Relaxed structures from a DFT study of these cases:
- the reaction C2H5S* → C2H5* + S* at a full inhibitor layer of diethyl sulfide (bound by Et2S → C2H5S* + C2H5*; 2.7 per nm²) on bare W(110)
- the reaction C2H5S* → C2H4 + SH* at a full inhibitor layer of diethyl sulfide (bound by Et2S → C2H5S* + C2H5*; 2.7 per nm²) on bare W(110)

They can include metastable forms and reference structures, such as a clean host or a free molecule. Learned potentials proposed many of the starting structures, and made any amorphous part.

A slab (C16H40S4W84), relaxed in r2SCAN+rVV10 with the first 42 atoms held:
144
Lattice="12.9382 0 0 -5.9863 11.47 0 0 0 27.5" pbc="T T F"
W 3.862 0.273 6
W 11.586 0.819 6
W 6.373 1.365 6
W 1.159 1.912 6
W 8.883 2.458 6
W 3.669 3.004 6
W -1.545 3.55 6
W 6.179 4.096 6
W 0.965 4.643 6
W 8.69 5.189 6
W 3.476 5.735 6
W -1.738 6.281 6
W 5.986 6.827 6
W 0.772 7.374 6
W 8.497 7.92 6
W 3.283 8.466 6
W -1.931 9.012 6
W 5.793 9.558 6
W 0.579 10.104 6
W -4.635 10.651 6
W 3.09 11.197 6
W 0 0 8.235
W 7.724 0.546 8.235
W 2.51 1.092 8.235
W 10.235 1.639 8.235
W 5.021 2.185 8.235
W -0.193 2.731 8.235
W 7.531 3.277 8.235
W 2.317 3.823 8.235
W 10.042 4.37 8.235
W 4.828 4.916 8.235
W -0.386 5.462 8.235
W 7.338 6.008 8.235
W 2.124 6.554 8.235
W -3.09 7.101 8.235
W 4.635 7.647 8.235
W -0.579 8.193 8.235
W 7.145 8.739 8.235
W 1.931 9.285 8.235
W -3.283 9.832 8.235
W 4.441 10.378 8.235
W -0.772 10.924 8.235
W 3.865 0.269 10.478
W 11.581 0.821 10.469
W 6.367 1.361 10.475
W 1.156 1.895 10.476
W 8.875 2.465 10.472
W 3.657 3.011 10.454
W -1.555 3.548 10.465
W 6.185 4.087 10.463
W 0.979 4.637 10.461
W 8.69 5.185 10.483
W 3.475 5.737 10.479
W -1.738 6.282 10.461
W 5.991 6.825 10.485
W 0.766 7.369 10.454
W 8.493 7.931 10.477
W 3.275 8.456 10.496
W -1.946 9.023 10.464
W 5.801 9.563 10.473
W 0.59 10.105 10.473
W -4.634 10.637 10.452
W 3.094 11.19 10.46
W 7.672 0.539 12.621
W 2.461 1.116 12.635
W 4.991 2.207 12.65
W -0.172 2.73 12.631
W 4.797 4.891 12.638
W -2.993 7.108 12.621
W -0.519 8.192 12.573
W 4.424 10.317 12.646
W 6.954 11.386 12.648
W 10.28 1.645 12.664
W 7.543 3.328 12.687
W 2.271 3.788 12.679
W 10 4.293 12.696
W -0.387 5.421 12.652
W 7.32 6.002 12.659
W 2.075 6.515 12.726
W 4.644 7.695 12.653
W 7.199 8.686 12.706
W 1.913 9.322 12.718
W -3.222 9.83 12.728
W -0.841 10.927 12.675
S 11.302 0.247 14.429
S 6.641 1.826 14.406
C 1.492 2.56 14.421
S -2.036 5.729 14.409
S 3.823 6.207 14.413
C 0.978 8.132 14.45
H 1.814 1.486 14.593
H 0.37 2.467 14.617
C 7.071 7.462 14.643
H 2.281 9.986 14.647
H 7.206 6.327 14.689
H -0.122 8.121 14.684
C -2.073 10.297 14.697
H -0.948 10.451 14.713
H 1.29 7.128 14.802
H 6.049 7.558 15.024
H -2.125 9.26 15.058
C 1.675 9.222 15.252
H 3.603 0.805 15.55
H -3.878 7.829 15.465
C 2.014 3.335 15.644
H 3.103 3.408 15.601
H 1.597 4.345 15.66
C 8.016 8.024 15.713
H 7.904 9.11 15.793
H 0.964 9.848 15.793
H -3.713 11.144 15.848
C -2.626 11.234 15.773
H 2.418 8.808 15.935
H 8.377 3.689 15.964
H 9.063 2.079 16.069
C 6.91 2.145 16.228
C -2.125 5.391 16.237
H 5.368 10.115 16.205
C 5.04 11.157 16.186
H -1.876 4.331 16.338
C 3.954 6.522 16.263
H 3.96 11.202 16.347
H 5.883 5.567 16.43
H 4.286 7.557 16.364
C 8.282 2.727 16.474
H 6.103 2.822 16.514
H 9.771 5.547 16.518
H 1.739 2.831 16.578
H -0.148 6.149 16.643
H 2.934 6.429 16.644
H 6.759 1.18 16.718
H 7.802 7.592 16.702
H 4.52 4.524 16.842
H -1.435 7.347 16.844
H -2.204 10.999 16.76
H -0.066 0.518 16.927
C 4.905 5.542 16.912
C -1.174 6.296 16.99
C 11.803 0.566 17.143
H 11.486 1.608 17.057
H 8.458 2.868 17.545
H 5.033 5.787 17.97
H -1.207 6.083 18.062
H 11.649 0.247 18.177

A slab (C16H40S4W84), relaxed in r2SCAN+rVV10 with the first 42 atoms held:
144
Lattice="12.9382 0 0 -5.9863 11.47 0 0 0 27.5" pbc="T T F"
W 3.862 0.273 6
W 11.586 0.819 6
W 6.373 1.365 6
W 1.159 1.912 6
W 8.883 2.458 6
W 3.669 3.004 6
W -1.545 3.55 6
W 6.179 4.096 6
W 0.965 4.643 6
W 8.69 5.189 6
W 3.476 5.735 6
W -1.738 6.281 6
W 5.986 6.827 6
W 0.772 7.374 6
W 8.497 7.92 6
W 3.283 8.466 6
W -1.931 9.012 6
W 5.793 9.558 6
W 0.579 10.104 6
W -4.635 10.651 6
W 3.09 11.197 6
W 0 0 8.235
W 7.724 0.546 8.235
W 2.51 1.092 8.235
W 10.235 1.639 8.235
W 5.021 2.185 8.235
W -0.193 2.731 8.235
W 7.531 3.277 8.235
W 2.317 3.823 8.235
W 10.042 4.37 8.235
W 4.828 4.916 8.235
W -0.386 5.462 8.235
W 7.338 6.008 8.235
W 2.124 6.554 8.235
W -3.09 7.101 8.235
W 4.635 7.647 8.235
W -0.579 8.193 8.235
W 7.145 8.739 8.235
W 1.931 9.285 8.235
W -3.283 9.832 8.235
W 4.441 10.378 8.235
W -0.772 10.924 8.235
W 3.866 0.27 10.479
W 11.581 0.821 10.469
W 6.367 1.361 10.475
W 1.155 1.895 10.476
W 8.876 2.465 10.473
W 3.657 3.011 10.453
W -1.555 3.549 10.465
W 6.184 4.087 10.463
W 0.979 4.637 10.461
W 8.69 5.185 10.484
W 3.475 5.738 10.48
W -1.738 6.282 10.461
W 5.992 6.825 10.485
W 0.766 7.369 10.453
W 8.493 7.931 10.477
W 3.275 8.456 10.496
W -1.946 9.023 10.464
W 5.802 9.563 10.473
W 0.59 10.105 10.473
W -4.635 10.637 10.452
W 3.094 11.19 10.46
W 7.673 0.539 12.62
W 2.46 1.116 12.634
W 4.992 2.208 12.648
W -0.173 2.731 12.629
W 4.797 4.891 12.638
W -2.991 7.108 12.623
W -0.52 8.193 12.573
W 4.425 10.315 12.645
W 6.954 11.387 12.649
W 10.281 1.644 12.665
W 7.545 3.327 12.689
W 2.27 3.788 12.678
W 10 4.292 12.698
W -0.388 5.423 12.652
W 7.321 6.001 12.661
W 2.076 6.515 12.726
W 4.646 7.696 12.652
W 7.201 8.684 12.709
W 1.914 9.322 12.718
W -3.221 9.83 12.728
W -0.841 10.928 12.678
S 11.3 0.24 14.43
S 6.637 1.824 14.403
C 1.49 2.564 14.42
S -2.037 5.728 14.409
S 3.825 6.209 14.413
C 0.98 8.132 14.448
H 1.813 1.491 14.594
H 0.368 2.468 14.614
C 7.077 7.458 14.646
H 2.292 9.979 14.647
H 7.211 6.322 14.69
H -0.12 8.125 14.683
C -2.075 10.298 14.699
H -0.951 10.451 14.72
H 1.29 7.126 14.798
H 6.057 7.554 15.029
H -2.129 9.261 15.058
C 1.68 9.219 15.251
H -3.869 7.822 15.465
H 3.594 0.806 15.552
C 2.006 3.342 15.644
H 3.093 3.428 15.599
H 1.576 4.347 15.664
C 8.025 8.016 15.715
H 7.914 9.101 15.8
H 0.971 9.848 15.791
H -3.721 11.141 15.843
C -2.634 11.233 15.773
H 2.419 8.801 15.935
H 8.401 3.618 15.993
H 9.032 1.987 16.12
C 6.881 2.12 16.231
C -2.121 5.423 16.242
H 5.402 10.122 16.217
C 5.057 11.158 16.194
C 3.954 6.518 16.265
H -1.837 4.376 16.368
H 5.885 5.567 16.435
H 4.286 7.552 16.369
H 3.977 11.184 16.361
C 8.264 2.662 16.504
H 6.088 2.817 16.508
H 9.768 5.549 16.516
H 1.74 2.832 16.578
H 2.934 6.424 16.644
H 6.694 1.157 16.712
H -0.171 6.247 16.652
H 7.814 7.581 16.704
H 4.522 4.517 16.832
H -1.492 7.413 16.799
H -2.216 10.998 16.761
H -0.06 0.555 16.919
C 4.903 5.535 16.912
H 11.474 1.623 17.049
C -1.205 6.375 16.98
C 11.808 0.587 17.141
H 8.42 2.801 17.578
H 5.025 5.772 17.972
H -1.247 6.194 18.057
H 11.666 0.273 18.178

A slab (C14H36S4W84), relaxed in r2SCAN+rVV10 with the first 42 atoms held:
138
Lattice="12.9382 0 0 -5.9863 11.47 0 0 0 27.5" pbc="T T F"
W 3.862 0.273 6
W 11.586 0.819 6
W 6.373 1.365 6
W 1.159 1.912 6
W 8.883 2.458 6
W 3.669 3.004 6
W -1.545 3.55 6
W 6.179 4.096 6
W 0.965 4.643 6
W 8.69 5.189 6
W 3.476 5.735 6
W -1.738 6.281 6
W 5.986 6.827 6
W 0.772 7.374 6
W 8.497 7.92 6
W 3.283 8.466 6
W -1.931 9.012 6
W 5.793 9.558 6
W 0.579 10.104 6
W -4.635 10.651 6
W 3.09 11.197 6
W 0 0 8.235
W 7.724 0.546 8.235
W 2.51 1.092 8.235
W 10.235 1.639 8.235
W 5.021 2.185 8.235
W -0.193 2.731 8.235
W 7.531 3.277 8.235
W 2.317 3.823 8.235
W 10.042 4.37 8.235
W 4.828 4.916 8.235
W -0.386 5.462 8.235
W 7.338 6.008 8.235
W 2.124 6.554 8.235
W -3.09 7.101 8.235
W 4.635 7.647 8.235
W -0.579 8.193 8.235
W 7.145 8.739 8.235
W 1.931 9.285 8.235
W -3.283 9.832 8.235
W 4.441 10.378 8.235
W -0.772 10.924 8.235
W 3.869 0.271 10.488
W 11.583 0.82 10.467
W 6.361 1.352 10.477
W 1.155 1.898 10.475
W 8.872 2.47 10.455
W 3.663 3.013 10.465
W -1.555 3.548 10.463
W 6.19 4.087 10.454
W 0.977 4.638 10.467
W 8.694 5.191 10.476
W 3.473 5.733 10.48
W -1.739 6.281 10.466
W 5.99 6.826 10.487
W 0.764 7.372 10.456
W 8.493 7.925 10.478
W 3.275 8.456 10.499
W -1.94 9.03 10.465
W 5.801 9.561 10.473
W 0.591 10.112 10.479
W -4.636 10.639 10.455
W 3.096 11.195 10.46
W 7.711 0.562 12.615
W 2.438 1.111 12.622
W -0.174 2.734 12.633
W 7.54 3.335 12.627
W 4.801 4.872 12.648
W -2.995 7.1 12.634
W 4.653 7.705 12.648
W -0.519 8.201 12.576
W 4.421 10.322 12.65
W 10.248 1.643 12.668
W 5.004 2.227 12.651
W 2.267 3.776 12.696
W 10.005 4.299 12.677
W -0.392 5.413 12.661
W 7.324 6.011 12.658
W 2.071 6.504 12.724
W 7.2 8.68 12.723
W 1.919 9.302 12.71
W -3.226 9.81 12.675
W 6.94 11.388 12.652
W -0.859 10.946 12.776
S 11.251 0.314 14.426
C 1.482 2.546 14.427
S -2.042 5.711 14.428
S 3.848 6.203 14.392
C 0.992 8.088 14.428
S 6.241 1.086 14.472
H 1.828 1.479 14.599
H 0.36 2.429 14.611
H -2.836 9.435 14.649
H 7.166 6.289 14.686
C 7.091 7.43 14.657
H -0.107 8.054 14.669
H 2.313 9.918 14.664
C -2.049 10.256 14.711
H 1.309 7.078 14.772
H 6.078 7.566 15.048
H -1.25 9.643 15.142
C 1.68 9.168 15.251
H -3.842 7.61 15.498
H 3.74 0.807 15.575
H 3.048 3.45 15.634
H 5.929 0.417 15.652
C 1.964 3.327 15.661
H 1.496 4.314 15.678
C 8.075 7.918 15.726
H 8.078 9.009 15.789
H 0.959 9.796 15.778
H -3.649 11.242 15.799
C -2.555 11.246 15.771
H 4.765 9.306 15.894
H 2.4 8.741 15.952
H 9.623 0.098 16.14
H -1.952 4.144 16.221
C -2.283 5.184 16.196
C 4.721 11.432 16.176
H 4.959 4.279 16.301
C 3.951 6.194 16.265
H 9.578 5.221 16.367
H 6.033 5.659 16.49
H 1.704 2.803 16.588
H 2.961 5.876 16.595
H 4.115 7.231 16.562
C 5.136 10.046 16.609
H 6.222 9.953 16.642
C 5.048 5.27 16.749
H 7.808 7.53 16.72
H 11.144 0.75 16.792
H -2.204 10.975 16.774
H -0.434 6.05 16.891
C -1.5 6.081 17.13
H -1.836 7.117 17.053
H 4.74 9.817 17.603
H 4.992 5.168 17.836
H -1.625 5.757 18.166
